Relaxed structures from a DFT study of these cases:
- dicarbonyl(methylcyclopentadienyl)(nitrosyl)molybdenum adsorbed on bare Cu(111)
- the reaction Mo(MeCp)(CO)2(NO) → Mo(MeCp)(CO)2* + NO* (Mo(MeCp)(CO)2(NO) = dicarbonyl(methylcyclopentadienyl)(nitrosyl)molybdenum) on bare Cu(111)
- the reaction Mo(MeCp)(CO)2(NO) → Mo(MeCp)(CO)(NO)* + CO* (Mo(MeCp)(CO)2(NO) = dicarbonyl(methylcyclopentadienyl)(nitrosyl)molybdenum) on bare Cu(111)
- the reaction Mo(MeCp)(CO)2(NO) → O* + C8H7MoNO2* (Mo(MeCp)(CO)2(NO) = dicarbonyl(methylcyclopentadienyl)(nitrosyl)molybdenum) on bare Cu(111)
- the reaction Mo(MeCp)(CO)2(NO) → C8H6MoNO3* + H* (by C-H scission; Mo(MeCp)(CO)2(NO) = dicarbonyl(methylcyclopentadienyl)(nitrosyl)molybdenum) on bare Cu(111)

They can include metastable forms and reference structures, such as a clean host or a free molecule. Learned potentials proposed many of the starting structures, and made any amorphous part.

A slab (C8Cu64H7MoNO3), relaxed in r2SCAN+rVV10 with the first 32 atoms held:
84
Lattice="10.07 0 0 -5.035 8.7209 0 0 0 27.5" pbc="T T F"
Cu 0 1.454 6
Cu 2.518 1.454 6
Cu 5.035 1.454 6
Cu 7.552 1.454 6
Cu -1.259 3.634 6
Cu 1.259 3.634 6
Cu 3.776 3.634 6
Cu 6.294 3.634 6
Cu -2.518 5.814 6
Cu 0 5.814 6
Cu 2.518 5.814 6
Cu 5.035 5.814 6
Cu -3.776 7.994 6
Cu -1.259 7.994 6
Cu 1.259 7.994 6
Cu 3.776 7.994 6
Cu 1.259 0.727 8.056
Cu 3.776 0.727 8.056
Cu 6.294 0.727 8.056
Cu 8.811 0.727 8.056
Cu 0 2.907 8.056
Cu 2.518 2.907 8.056
Cu 5.035 2.907 8.056
Cu 7.552 2.907 8.056
Cu -1.259 5.087 8.056
Cu 1.259 5.087 8.056
Cu 3.776 5.087 8.056
Cu 6.294 5.087 8.056
Cu -2.518 7.267 8.056
Cu 0 7.267 8.056
Cu 2.518 7.267 8.056
Cu 5.035 7.267 8.056
Cu 2.508 0.005 10.099
Cu 5.027 0.004 10.095
Cu 7.545 0.004 10.095
Cu 10.061 0.004 10.102
Cu 1.25 2.183 10.101
Cu 3.768 2.184 10.098
Cu 6.284 2.192 10.116
Cu 8.803 2.186 10.104
Cu -0.01 4.363 10.095
Cu 2.508 4.367 10.092
Cu 5.033 4.362 10.115
Cu 7.539 4.36 10.121
Cu -1.267 6.547 10.092
Cu 1.251 6.546 10.095
Cu 3.768 6.546 10.095
Cu 6.284 6.545 10.096
Cu 5.017 1.448 12.133
Cu 7.547 1.449 12.129
Cu -0.008 1.455 12.139
Cu 2.507 1.458 12.138
Cu -1.253 3.64 12.146
Cu 1.251 3.641 12.13
Cu 3.75 3.638 12.124
Cu -2.524 5.835 12.124
Cu -0.012 5.819 12.118
Cu 2.507 5.821 12.131
Cu 5.019 5.833 12.13
Cu -3.785 8 12.138
Cu -1.27 8.001 12.135
Cu 1.248 8 12.132
Cu 3.763 7.998 12.139
Cu 6.277 3.639 12.195
O 6.268 3.739 14.524
H 0.251 6.341 14.457
H 2.192 4.392 14.883
N 7.284 3.895 15.118
O 0.247 1.592 15.186
C -0.353 2.53 15.472
C 0.032 6.074 15.484
C 2.176 4.683 15.937
H -1.893 7.138 15.869
Mo -1.289 4.169 16.097
H 2.97 5.42 16.081
C -1.095 6.509 16.237
C 0.859 5.273 16.318
H 2.415 3.807 16.541
C -0.974 5.977 17.546
C 8.027 3.085 17.562
C 0.233 5.209 17.591
O 7.586 2.491 18.442
H -1.652 6.142 18.369
H 0.618 4.683 18.452

A slab (C8Cu64H7MoNO3), relaxed in r2SCAN+rVV10 with the first 32 atoms held:
84
Lattice="10.07 0 0 -5.035 8.7209 0 0 0 27.5" pbc="T T F"
Cu 0 1.454 6
Cu 2.518 1.454 6
Cu 5.035 1.454 6
Cu 7.552 1.454 6
Cu -1.259 3.634 6
Cu 1.259 3.634 6
Cu 3.776 3.634 6
Cu 6.294 3.634 6
Cu -2.518 5.814 6
Cu 0 5.814 6
Cu 2.518 5.814 6
Cu 5.035 5.814 6
Cu -3.776 7.994 6
Cu -1.259 7.994 6
Cu 1.259 7.994 6
Cu 3.776 7.994 6
Cu 1.259 0.727 8.056
Cu 3.776 0.727 8.056
Cu 6.294 0.727 8.056
Cu 8.811 0.727 8.056
Cu 0 2.907 8.056
Cu 2.518 2.907 8.056
Cu 5.035 2.907 8.056
Cu 7.552 2.907 8.056
Cu -1.259 5.087 8.056
Cu 1.259 5.087 8.056
Cu 3.776 5.087 8.056
Cu 6.294 5.087 8.056
Cu -2.518 7.267 8.056
Cu 0 7.267 8.056
Cu 2.518 7.267 8.056
Cu 5.035 7.267 8.056
Cu -0.01 0.023 10.106
Cu 5.02 0.004 10.121
Cu 7.554 0.015 10.089
Cu 1.237 2.18 10.108
Cu 3.786 2.177 10.116
Cu 6.291 2.171 10.134
Cu 8.792 2.18 10.08
Cu -2.512 4.352 10.102
Cu -0.02 4.366 10.124
Cu 2.505 4.358 10.08
Cu 5.028 4.362 10.088
Cu -3.779 6.545 10.096
Cu 1.252 6.54 10.076
Cu 3.767 6.546 10.085
Cu -1.265 6.562 10.117
Cu -2.509 8.714 10.121
Cu 2.489 1.477 12.115
Cu 1.265 3.655 12.131
Cu 3.759 3.658 12.116
Cu 6.269 3.671 12.111
Cu -2.536 5.812 12.118
Cu 2.518 5.807 12.101
Cu 5.019 5.821 12.128
Cu -3.805 7.995 12.119
Cu 1.299 7.97 12.091
Cu 3.78 7.973 12.112
Cu 7.528 1.43 12.234
Cu -0.011 1.456 12.207
Cu 5.024 1.466 12.211
Cu -1.277 3.653 12.206
Cu -0.001 5.83 12.158
Cu -1.276 7.993 12.269
C -1.242 2.225 13.602
Mo 0.322 8.539 14.412
C -1.63 8.166 14.462
N 5.099 1.615 14.559
H 2.069 5.898 14.599
O 8.788 2.207 14.775
O -2.691 7.959 14.904
O 5.018 2.72 14.98
H -0.503 4.997 15.062
H 3.332 8.232 15.065
C 1.698 6.711 15.21
C 2.372 7.939 15.462
C 0.478 6.695 15.929
C -0.48 5.554 16.002
H -1.493 5.888 16.227
C 1.568 8.691 16.355
C 0.392 7.94 16.635
H 6.832 0.958 16.728
H -0.17 4.86 16.788
H -0.416 8.234 17.288

A slab (C8Cu64H7MoNO3), relaxed in r2SCAN+rVV10 with the first 32 atoms held:
84
Lattice="10.07 0 0 -5.035 8.7209 0 0 0 27.5" pbc="T T F"
Cu 0 1.454 6
Cu 2.518 1.454 6
Cu 5.035 1.454 6
Cu 7.552 1.454 6
Cu -1.259 3.634 6
Cu 1.259 3.634 6
Cu 3.776 3.634 6
Cu 6.294 3.634 6
Cu -2.518 5.814 6
Cu 0 5.814 6
Cu 2.518 5.814 6
Cu 5.035 5.814 6
Cu -3.776 7.994 6
Cu -1.259 7.994 6
Cu 1.259 7.994 6
Cu 3.776 7.994 6
Cu 1.259 0.727 8.056
Cu 3.776 0.727 8.056
Cu 6.294 0.727 8.056
Cu 8.811 0.727 8.056
Cu 0 2.907 8.056
Cu 2.518 2.907 8.056
Cu 5.035 2.907 8.056
Cu 7.552 2.907 8.056
Cu -1.259 5.087 8.056
Cu 1.259 5.087 8.056
Cu 3.776 5.087 8.056
Cu 6.294 5.087 8.056
Cu -2.518 7.267 8.056
Cu 0 7.267 8.056
Cu 2.518 7.267 8.056
Cu 5.035 7.267 8.056
Cu 2.509 0.006 10.096
Cu 5.026 0.005 10.097
Cu 7.551 0.001 10.118
Cu 10.055 0.002 10.116
Cu 1.251 2.186 10.097
Cu 3.768 2.185 10.098
Cu 6.284 2.183 10.092
Cu 8.803 2.186 10.099
Cu -0.007 4.364 10.099
Cu 2.508 4.364 10.096
Cu 5.024 4.365 10.091
Cu 7.548 4.366 10.095
Cu -1.266 6.545 10.102
Cu 1.25 6.546 10.101
Cu 6.286 6.545 10.1
Cu 3.768 6.553 10.116
Cu -0.006 1.472 12.132
Cu 2.508 1.461 12.135
Cu 5.023 1.46 12.133
Cu 7.537 1.474 12.128
Cu -1.268 3.642 12.14
Cu 1.249 3.639 12.143
Cu 3.765 3.639 12.131
Cu 6.284 3.644 12.116
Cu -2.527 5.815 12.137
Cu -0.01 5.815 12.135
Cu 2.5 5.81 12.132
Cu 5.032 5.808 12.129
Cu -3.774 7.999 12.127
Cu -1.273 8.001 12.136
Cu 1.235 8.002 12.131
Cu 3.769 7.998 12.196
H 5.861 2.999 14.504
O 3.763 8.002 14.53
H 3.37 1.843 14.889
N 2.848 8.447 15.139
O -0.81 7.298 15.169
C 5.961 2.682 15.535
C 0.082 7.956 15.476
C 3.468 2.094 15.948
H 8.125 3.035 15.956
Mo 6.553 0.443 16.134
H 2.967 3.054 16.1
C 4.901 2.2 16.35
C 7.157 2.708 16.307
H 2.939 1.34 16.532
C 5.449 1.919 17.629
C 6.845 2.236 17.607
C 1.862 7.858 17.573
H 7.526 2.156 18.44
O 2.076 7.131 18.438
H 4.897 1.547 18.48

A slab (C8Cu64H7MoNO3), relaxed in r2SCAN+rVV10 with the first 32 atoms held:
84
Lattice="10.07 0 0 -5.035 8.7209 0 0 0 27.5" pbc="T T F"
Cu 0 1.454 6
Cu 2.518 1.454 6
Cu 5.035 1.454 6
Cu 7.552 1.454 6
Cu -1.259 3.634 6
Cu 1.259 3.634 6
Cu 3.776 3.634 6
Cu 6.294 3.634 6
Cu -2.518 5.814 6
Cu 0 5.814 6
Cu 2.518 5.814 6
Cu 5.035 5.814 6
Cu -3.776 7.994 6
Cu -1.259 7.994 6
Cu 1.259 7.994 6
Cu 3.776 7.994 6
Cu 1.259 0.727 8.056
Cu 3.776 0.727 8.056
Cu 6.294 0.727 8.056
Cu 8.811 0.727 8.056
Cu 0 2.907 8.056
Cu 2.518 2.907 8.056
Cu 5.035 2.907 8.056
Cu 7.552 2.907 8.056
Cu -1.259 5.087 8.056
Cu 1.259 5.087 8.056
Cu 3.776 5.087 8.056
Cu 6.294 5.087 8.056
Cu -2.518 7.267 8.056
Cu 0 7.267 8.056
Cu 2.518 7.267 8.056
Cu 5.035 7.267 8.056
Cu 2.512 0.007 10.096
Cu 5.032 0.021 10.123
Cu 7.539 0.019 10.12
Cu 10.058 0.008 10.097
Cu 1.25 2.189 10.097
Cu 3.786 2.178 10.121
Cu 6.286 2.169 10.143
Cu 8.787 2.178 10.119
Cu -0.01 4.365 10.081
Cu 2.51 4.365 10.082
Cu 5.033 4.361 10.095
Cu 7.538 4.36 10.095
Cu -1.267 6.544 10.087
Cu 3.767 6.543 10.087
Cu 6.285 6.544 10.093
Cu 1.25 6.558 10.099
Cu 0.011 1.456 12.121
Cu 2.486 1.455 12.115
Cu -1.268 3.674 12.106
Cu 1.249 3.661 12.106
Cu 3.765 3.674 12.105
Cu 6.282 3.66 12.138
Cu -2.532 5.822 12.135
Cu -0.013 5.819 12.116
Cu 2.509 5.819 12.118
Cu 5.028 5.824 12.139
Cu -3.786 7.986 12.124
Cu -1.281 7.973 12.109
Cu 3.777 7.968 12.111
Cu 1.247 7.993 12.163
Cu 5.012 1.459 12.277
Cu 7.56 1.458 12.259
C 8.276 1.533 14.073
C 4.343 1.593 14.132
H 1.229 6.725 14.544
O -0.738 1.679 14.579
O 3.282 1.797 14.602
H -1.51 7.412 14.692
Mo 6.302 1.169 14.795
C 1.254 7.518 15.28
N 6.355 2.868 15.395
H 3.438 7.886 15.531
C -1.295 7.648 15.74
C 2.423 8.117 15.82
C 0.116 8.087 15.921
O 6.402 3.897 15.958
H -2.002 8.404 16.076
H -1.465 6.732 16.312
C 5.631 0.339 16.844
C 7.059 0.347 16.794
H 7.715 0.973 17.38
H 5.013 0.951 17.484

A slab (C8Cu64H7MoNO3), relaxed in r2SCAN+rVV10 with the first 32 atoms held:
84
Lattice="10.07 0 0 -5.035 8.7209 0 0 0 27.5" pbc="T T F"
Cu 0 1.454 6
Cu 2.518 1.454 6
Cu 5.035 1.454 6
Cu 7.552 1.454 6
Cu -1.259 3.634 6
Cu 1.259 3.634 6
Cu 3.776 3.634 6
Cu 6.294 3.634 6
Cu -2.518 5.814 6
Cu 0 5.814 6
Cu 2.518 5.814 6
Cu 5.035 5.814 6
Cu -3.776 7.994 6
Cu -1.259 7.994 6
Cu 1.259 7.994 6
Cu 3.776 7.994 6
Cu 1.259 0.727 8.056
Cu 3.776 0.727 8.056
Cu 6.294 0.727 8.056
Cu 8.811 0.727 8.056
Cu 0 2.907 8.056
Cu 2.518 2.907 8.056
Cu 5.035 2.907 8.056
Cu 7.552 2.907 8.056
Cu -1.259 5.087 8.056
Cu 1.259 5.087 8.056
Cu 3.776 5.087 8.056
Cu 6.294 5.087 8.056
Cu -2.518 7.267 8.056
Cu 0 7.267 8.056
Cu 2.518 7.267 8.056
Cu 5.035 7.267 8.056
Cu 2.51 0.006 10.097
Cu 5.026 0.005 10.098
Cu 7.552 0.003 10.123
Cu 10.056 0 10.115
Cu 1.252 2.186 10.094
Cu 3.768 2.185 10.1
Cu 6.285 2.183 10.101
Cu 8.801 2.181 10.098
Cu -0.006 4.366 10.096
Cu 2.51 4.366 10.097
Cu 5.024 4.364 10.093
Cu 7.543 4.365 10.095
Cu -1.266 6.545 10.097
Cu 1.252 6.545 10.097
Cu 6.285 6.546 10.097
Cu 3.767 6.553 10.116
Cu -0.003 1.473 12.124
Cu 2.504 1.46 12.135
Cu 5.02 1.459 12.135
Cu 7.535 1.475 12.149
Cu -1.268 3.639 12.116
Cu 1.25 3.64 12.139
Cu 3.764 3.641 12.135
Cu 6.28 3.642 12.13
Cu -2.526 5.82 12.13
Cu -0.011 5.818 12.135
Cu 2.5 5.811 12.134
Cu 5.033 5.807 12.126
Cu -3.772 7.997 12.129
Cu -1.27 7.996 12.137
Cu 1.237 7.995 12.128
Cu 3.769 7.996 12.198
H -1.499 4.176 14.448
O 3.887 8.085 14.537
H 5.848 4.55 14.882
N 8.447 0.276 15.13
O 4.794 1.362 15.167
C 5.903 1.427 15.464
C -1.573 3.845 15.477
H 0.437 2.954 15.859
C 6.095 4.718 15.934
Mo 7.771 1.647 16.101
H 6.203 5.798 16.071
C -0.544 3.212 16.23
C 7.361 4.026 16.313
H 5.256 4.382 16.544
C -1.038 2.992 17.541
C 7.332 0.414 17.575
C 7.691 3.493 17.588
H -0.496 2.554 18.364
H 7.041 3.485 18.45
O 2.071 8.443 18.465

A slab (C8Cu64H7MoNO3), relaxed in r2SCAN+rVV10 with the first 32 atoms held:
84
Lattice="10.07 0 0 -5.035 8.7209 0 0 0 27.5" pbc="T T F"
Cu 0 1.454 6
Cu 2.518 1.454 6
Cu 5.035 1.454 6
Cu 7.552 1.454 6
Cu -1.259 3.634 6
Cu 1.259 3.634 6
Cu 3.776 3.634 6
Cu 6.294 3.634 6
Cu -2.518 5.814 6
Cu 0 5.814 6
Cu 2.518 5.814 6
Cu 5.035 5.814 6
Cu -3.776 7.994 6
Cu -1.259 7.994 6
Cu 1.259 7.994 6
Cu 3.776 7.994 6
Cu 1.259 0.727 8.056
Cu 3.776 0.727 8.056
Cu 6.294 0.727 8.056
Cu 8.811 0.727 8.056
Cu 0 2.907 8.056
Cu 2.518 2.907 8.056
Cu 5.035 2.907 8.056
Cu 7.552 2.907 8.056
Cu -1.259 5.087 8.056
Cu 1.259 5.087 8.056
Cu 3.776 5.087 8.056
Cu 6.294 5.087 8.056
Cu -2.518 7.267 8.056
Cu 0 7.267 8.056
Cu 2.518 7.267 8.056
Cu 5.035 7.267 8.056
Cu -0.004 0.007 10.086
Cu 2.506 0 10.085
Cu -1.263 2.208 10.115
Cu 1.246 2.195 10.1
Cu 3.766 2.181 10.085
Cu 6.288 2.191 10.102
Cu -0.017 4.373 10.138
Cu 2.501 4.358 10.09
Cu 5.038 4.36 10.11
Cu 7.547 4.357 10.142
Cu -1.248 6.533 10.113
Cu 1.243 6.536 10.116
Cu 3.772 6.545 10.083
Cu 6.29 6.545 10.095
Cu -0.003 8.719 10.095
Cu 2.512 8.716 10.086
Cu -0.003 1.443 12.122
Cu 7.546 1.42 12.087
Cu 2.502 1.453 12.113
Cu 4.999 1.45 12.111
Cu 3.752 3.63 12.117
Cu 2.549 5.807 12.095
Cu 5.027 5.83 12.126
Cu -2.536 5.869 12.114
Cu -3.792 8.007 12.142
Cu -1.289 8.022 12.116
Cu 1.264 8.019 12.132
Cu 3.783 7.996 12.123
Cu -1.245 3.647 12.229
Cu 1.258 3.635 12.164
Cu 6.223 3.618 12.178
Cu 0.015 5.852 12.255
N -2.019 3.873 14.03
O 6.916 3.437 14.234
C 0.35 6.382 14.167
H 2.055 2.64 14.525
O 0.906 7.351 14.561
H 3.273 5.157 14.659
Mo -0.435 4.579 14.837
C 1.439 3.118 15.276
H -0.238 1.664 15.528
C 2.955 5.177 15.708
C -1.725 5.772 15.716
C 0.236 2.588 15.83
C 1.736 4.35 15.918
H 2.792 6.215 15.997
H 3.781 4.778 16.302
O -2.487 6.42 16.281
C -0.229 3.489 16.819
C 0.688 4.596 16.849
H -1.094 3.359 17.45
H 0.629 5.45 17.507

A slab (C8Cu64H7MoNO3), relaxed in r2SCAN+rVV10 with the first 32 atoms held:
84
Lattice="10.07 0 0 -5.035 8.7209 0 0 0 27.5" pbc="T T F"
Cu 0 1.454 6
Cu 2.518 1.454 6
Cu 5.035 1.454 6
Cu 7.552 1.454 6
Cu -1.259 3.634 6
Cu 1.259 3.634 6
Cu 3.776 3.634 6
Cu 6.294 3.634 6
Cu -2.518 5.814 6
Cu 0 5.814 6
Cu 2.518 5.814 6
Cu 5.035 5.814 6
Cu -3.776 7.994 6
Cu -1.259 7.994 6
Cu 1.259 7.994 6
Cu 3.776 7.994 6
Cu 1.259 0.727 8.056
Cu 3.776 0.727 8.056
Cu 6.294 0.727 8.056
Cu 8.811 0.727 8.056
Cu 0 2.907 8.056
Cu 2.518 2.907 8.056
Cu 5.035 2.907 8.056
Cu 7.552 2.907 8.056
Cu -1.259 5.087 8.056
Cu 1.259 5.087 8.056
Cu 3.776 5.087 8.056
Cu 6.294 5.087 8.056
Cu -2.518 7.267 8.056
Cu 0 7.267 8.056
Cu 2.518 7.267 8.056
Cu 5.035 7.267 8.056
Cu 2.517 0 10.097
Cu 5.031 0.016 10.108
Cu 7.546 0.012 10.099
Cu 1.252 2.196 10.106
Cu 3.784 2.177 10.13
Cu 6.284 2.174 10.13
Cu 8.792 2.179 10.127
Cu 0.008 4.354 10.109
Cu 2.495 4.355 10.111
Cu 5.028 4.364 10.088
Cu 7.546 4.367 10.087
Cu 1.252 6.542 10.079
Cu 6.286 6.546 10.09
Cu -1.265 6.555 10.093
Cu 3.768 6.553 10.095
Cu 5.022 8.72 10.101
Cu -0.003 1.435 12.116
Cu 2.499 1.431 12.115
Cu -1.287 3.659 12.112
Cu 3.782 3.666 12.11
Cu 6.288 3.673 12.106
Cu -2.529 5.833 12.13
Cu -0.025 5.829 12.099
Cu 2.522 5.83 12.113
Cu 5.028 5.836 12.131
Cu -3.787 7.994 12.135
Cu 1.255 7.954 12.103
Cu 7.551 1.45 12.209
Cu 1.248 3.638 12.228
Cu -1.261 8.002 12.154
Cu 3.757 7.994 12.165
Cu 5.008 1.464 12.264
C 1.246 3.558 14.055
Mo 6.256 0.392 14.422
C 4.961 1.894 14.447
N 7.668 1.53 14.563
H -0.182 6.279 14.61
O 4.253 2.721 14.876
O 8.568 2.181 14.982
H 2.472 6.362 15.095
H -2.26 8.032 15.067
O 1.248 3.55 15.196
C 0.332 7.006 15.225
C 1.732 7.043 15.489
C -0.299 8.056 15.936
C -1.768 8.313 16.002
H 3.05 0.641 16.202
C 1.969 8.121 16.378
C 5.762 0.039 16.645
H -2.211 7.717 16.804
H 2.932 8.426 16.761
H 5.604 0.887 17.295

A slab (C8Cu64H7MoNO3, net moment 0.5 μB), relaxed in r2SCAN+rVV10 with the first 32 atoms held:
84
Lattice="10.07 0 0 -5.035 8.7209 0 0 0 27.5" pbc="T T F"
Cu 0 1.454 6
Cu 2.518 1.454 6
Cu 5.035 1.454 6
Cu 7.552 1.454 6
Cu -1.259 3.634 6
Cu 1.259 3.634 6
Cu 3.776 3.634 6
Cu 6.294 3.634 6
Cu -2.518 5.814 6
Cu 0 5.814 6
Cu 2.518 5.814 6
Cu 5.035 5.814 6
Cu -3.776 7.994 6
Cu -1.259 7.994 6
Cu 1.259 7.994 6
Cu 3.776 7.994 6
Cu 1.259 0.727 8.056
Cu 3.776 0.727 8.056
Cu 6.294 0.727 8.056
Cu 8.811 0.727 8.056
Cu 0 2.907 8.056
Cu 2.518 2.907 8.056
Cu 5.035 2.907 8.056
Cu 7.552 2.907 8.056
Cu -1.259 5.087 8.056
Cu 1.259 5.087 8.056
Cu 3.776 5.087 8.056
Cu 6.294 5.087 8.056
Cu -2.518 7.267 8.056
Cu 0 7.267 8.056
Cu 2.518 7.267 8.056
Cu 5.035 7.267 8.056
Cu -2.527 8.698 10.04
Cu -0.007 0.013 10.094
Cu 5.03 0.018 10.103
Cu 7.546 0.007 10.087
Cu -1.256 2.201 10.124
Cu 1.245 2.198 10.081
Cu 3.772 2.193 10.094
Cu 6.277 2.183 10.124
Cu -2.509 4.36 10.114
Cu 0.018 4.358 10.148
Cu 2.516 4.358 10.125
Cu 5.028 4.361 10.114
Cu -3.759 6.53 10.102
Cu -1.256 6.535 10.103
Cu 1.241 6.537 10.114
Cu 3.767 6.547 10.086
Cu 2.457 1.365 12.001
Cu 7.548 1.445 12.126
Cu 6.314 3.646 12.143
Cu 2.521 5.86 12.116
Cu 5.018 5.861 12.102
Cu -3.813 7.986 12.112
Cu -1.274 8.021 12.116
Cu 1.25 8.032 12.127
Cu 3.762 8.015 12.137
Cu -0.002 1.446 12.165
Cu 4.974 1.462 12.217
Cu -1.24 3.591 12.22
Cu 3.794 3.666 12.186
Cu -2.557 5.856 12.197
Cu 0.033 5.855 12.204
Cu 1.311 3.587 12.28
N -1.266 5.095 13.481
C 4.728 3.101 14.222
Mo 2.968 2.276 14.258
O 5.792 3.543 14.508
C 2.206 4.076 14.523
O -1.288 5.107 14.69
H -2.038 7.872 14.685
O 1.822 5.086 14.96
H 0.639 0.384 15.079
H 0.581 8.566 15.106
C 2.847 0.079 15.22
C 1.598 0.716 15.449
C 3.871 0.822 15.874
C 5.305 0.424 15.979
H 5.96 1.292 16.066
C 1.838 1.865 16.245
C 3.236 1.934 16.512
H 1.088 2.557 16.597
H 0.417 8.517 16.862
H 3.734 2.681 17.113

A slab (C8Cu64H7MoNO3), relaxed in r2SCAN+rVV10 with the first 32 atoms held:
84
Lattice="10.07 0 0 -5.035 8.7209 0 0 0 27.5" pbc="T T F"
Cu 0 1.454 6
Cu 2.518 1.454 6
Cu 5.035 1.454 6
Cu 7.552 1.454 6
Cu -1.259 3.634 6
Cu 1.259 3.634 6
Cu 3.776 3.634 6
Cu 6.294 3.634 6
Cu -2.518 5.814 6
Cu 0 5.814 6
Cu 2.518 5.814 6
Cu 5.035 5.814 6
Cu -3.776 7.994 6
Cu -1.259 7.994 6
Cu 1.259 7.994 6
Cu 3.776 7.994 6
Cu 1.259 0.727 8.056
Cu 3.776 0.727 8.056
Cu 6.294 0.727 8.056
Cu 8.811 0.727 8.056
Cu 0 2.907 8.056
Cu 2.518 2.907 8.056
Cu 5.035 2.907 8.056
Cu 7.552 2.907 8.056
Cu -1.259 5.087 8.056
Cu 1.259 5.087 8.056
Cu 3.776 5.087 8.056
Cu 6.294 5.087 8.056
Cu -2.518 7.267 8.056
Cu 0 7.267 8.056
Cu 2.518 7.267 8.056
Cu 5.035 7.267 8.056
Cu 5.032 0.016 10.091
Cu 7.548 0.021 10.107
Cu 1.248 2.192 10.087
Cu 3.782 2.183 10.092
Cu 6.294 2.191 10.107
Cu 8.789 2.175 10.109
Cu -0.004 4.364 10.08
Cu 2.527 4.353 10.109
Cu 5.038 4.359 10.141
Cu 7.539 4.367 10.125
Cu -1.27 6.525 10.092
Cu 3.778 6.525 10.098
Cu 6.288 6.538 10.114
Cu 1.253 6.552 10.072
Cu -5.025 8.717 10.112
Cu -2.535 8.715 10.103
Cu 0.016 1.468 12.111
Cu 2.482 1.459 12.085
Cu -1.223 3.649 12.109
Cu 1.238 3.649 12.119
Cu 0.013 5.817 12.116
Cu 2.476 5.827 12.111
Cu -1.235 7.992 12.085
Cu 1.253 7.98 12.126
Cu 3.739 7.991 12.088
Cu 5.016 1.389 12.168
Cu 6.373 3.65 12.224
Cu 3.686 3.672 12.206
Cu -2.444 5.815 12.224
Cu 4.957 5.829 12.22
Cu -3.772 8.051 12.246
Cu 7.582 1.441 12.251
N 4.968 2.932 13.311
O 6.295 6.52 13.342
C 8.083 1.511 14.291
Mo 6.194 2.154 14.605
O 9.138 1.141 14.666
H -0.786 8.445 14.838
H 1.723 7.243 14.866
C 7.146 3.826 15.11
C 4.783 0.421 15.47
H 3.356 2.123 15.648
O -2.362 4.719 15.57
C 4.299 1.674 15.922
C 1.87 7.694 15.851
C 6.092 0.214 16.002
H 2.933 7.889 15.983
H 1.559 6.959 16.599
C 5.303 2.265 16.732
C 6.405 1.355 16.791
H 5.233 3.215 17.238
H 7.33 1.51 17.328

A slab (C8Cu64H7MoNO3), relaxed in r2SCAN+rVV10 with the first 32 atoms held:
84
Lattice="10.07 0 0 -5.035 8.7209 0 0 0 27.5" pbc="T T F"
Cu 0 1.454 6
Cu 2.518 1.454 6
Cu 5.035 1.454 6
Cu 7.552 1.454 6
Cu -1.259 3.634 6
Cu 1.259 3.634 6
Cu 3.776 3.634 6
Cu 6.294 3.634 6
Cu -2.518 5.814 6
Cu 0 5.814 6
Cu 2.518 5.814 6
Cu 5.035 5.814 6
Cu -3.776 7.994 6
Cu -1.259 7.994 6
Cu 1.259 7.994 6
Cu 3.776 7.994 6
Cu 1.259 0.727 8.056
Cu 3.776 0.727 8.056
Cu 6.294 0.727 8.056
Cu 8.811 0.727 8.056
Cu 0 2.907 8.056
Cu 2.518 2.907 8.056
Cu 5.035 2.907 8.056
Cu 7.552 2.907 8.056
Cu -1.259 5.087 8.056
Cu 1.259 5.087 8.056
Cu 3.776 5.087 8.056
Cu 6.294 5.087 8.056
Cu -2.518 7.267 8.056
Cu 0 7.267 8.056
Cu 2.518 7.267 8.056
Cu 5.035 7.267 8.056
Cu 2.508 0.02 10.096
Cu 5.026 0.021 10.104
Cu 7.554 0.01 10.087
Cu -1.263 2.207 10.108
Cu 1.266 2.202 10.12
Cu 3.769 2.19 10.066
Cu 6.276 2.189 10.119
Cu -2.492 4.346 10.146
Cu -0.011 4.354 10.128
Cu 5.026 4.351 10.119
Cu -1.268 6.544 10.08
Cu 1.257 6.543 10.083
Cu 3.77 6.533 10.086
Cu 6.283 6.532 10.082
Cu 5.028 8.716 10.074
Cu 2.488 4.342 10.158
Cu -0.001 1.398 12.05
Cu 7.547 1.46 12.109
Cu -2.533 5.838 12.107
Cu 2.516 5.831 12.123
Cu 5.02 5.816 12.128
Cu -0.008 5.875 12.08
Cu -3.782 7.988 12.11
Cu -1.279 7.999 12.104
Cu 1.261 8.021 12.103
Cu 3.765 7.985 12.116
Cu 2.522 1.462 12.163
Cu 5.009 1.468 12.176
Cu 3.762 3.637 12.194
Cu 6.317 3.652 12.162
Cu 1.195 3.664 12.303
Cu -1.249 3.648 12.366
H 3.744 2.194 13.138
C -0.01 3.481 14.027
H 0.068 1.22 14.248
H -0.676 6.318 14.246
C 0.06 2.198 14.723
H 1.019 6.304 14.738
O 6.004 0.998 14.948
N 6.817 1.838 15.04
C 0.02 5.946 15.011
C 0.008 4.461 15.111
C 6.859 4.666 15.185
O 6.189 5.601 15.196
Mo 8.09 3.104 15.38
H -0.257 6.411 15.959
C 0.137 2.382 16.116
C 0.098 3.789 16.348
H 0.234 1.61 16.865
C 7.473 3.051 17.246
H 0.147 4.273 17.313
O 7.124 2.999 18.34
